Relaxed point defects in LaGaO3 (Pnma)

Each is one defect in a periodic cell, named by the atoms that it adds and removes. Nearby atoms may have rearranged, and its site needn't be the most stable one. Unless it was free, the lattice is the bulk crystal's, which may come from another functional.

One O vacancy (Ga16La16O47), relaxed in r2SCAN:
79
Lattice="-11.0018 0 0 -5.5009 -7.7822 5.5225 11.0018 15.5643 0" pbc="T T T"
Ga -2.731 0.013 0.013
La -5.618 5.843 0.032
La -0.142 5.861 0.027
Ga 2.745 7.79 0.008
La 5.582 9.774 0.004
La 5.403 13.631 0.011
La -0.092 13.648 0.051
O -2.838 9.757 0.337
O -2.8 1.949 0.391
O -8.285 1.957 0.389
O 2.709 9.735 0.381
O -4.266 4.194 1.243
O 1.234 4.199 1.23
O 1.252 11.971 1.245
O 6.749 11.983 1.249
O -9.694 -0.28 1.29
O -4.219 -0.294 1.269
O -4.271 7.508 1.271
O 1.244 7.499 1.25
O -6.956 -0.299 1.449
O -1.521 7.531 1.439
O -1.449 -0.25 1.527
O -7.024 4.183 1.524
O -1.512 4.163 1.51
O 3.985 7.506 1.524
O -1.501 11.965 1.509
O 4.01 11.959 1.491
O -5.555 1.954 2.361
O 0.034 1.962 2.421
O -0.045 9.735 2.359
O 5.457 9.74 2.383
La -8.327 -1.966 2.712
La -2.835 -1.926 2.725
Ga -5.495 0.008 2.739
La -2.854 5.867 2.699
La 2.632 5.851 2.737
Ga -0.018 7.796 2.734
Ga -5.49 -3.877 2.769
La -2.611 1.937 2.795
La -8.131 1.991 2.772
Ga -5.489 3.902 2.761
Ga 0.006 3.913 2.756
Ga 5.492 7.788 2.775
La -2.651 9.725 2.753
La 2.858 9.723 2.791
Ga 0.006 11.669 2.758
Ga -10.894 0.016 2.852
O -10.934 -1.955 3.148
O -5.463 -1.936 3.147
O 0.013 5.856 3.117
O -5.449 5.844 3.158
O -9.491 -4.198 4.005
O -3.982 -4.181 4.003
O -4.007 0.299 4.022
O -3.987 3.586 4
O 1.521 3.67 3.997
O -4.011 8.091 4.034
O 1.492 8.062 4.022
O -6.797 0.307 4.193
O -1.268 8.09 4.225
O -12.239 -4.176 4.271
O -6.74 -4.178 4.27
O -1.23 0.302 4.294
O -6.738 3.604 4.268
O -1.235 3.611 4.266
O 4.254 8.094 4.274
O -8.213 -1.96 5.129
O -2.687 -1.932 5.132
O -2.705 5.841 5.117
O 2.829 5.857 5.151
Ga -8.372 0.019 5.392
La -10.897 -5.838 5.482
La -5.38 -5.826 5.51
Ga -8.257 -3.9 5.519
Ga -2.751 -3.877 5.51
La -5.408 1.939 5.475
Ga -2.757 3.9 5.504
Ga 2.757 3.917 5.515
Ga -2.736 7.79 5.51
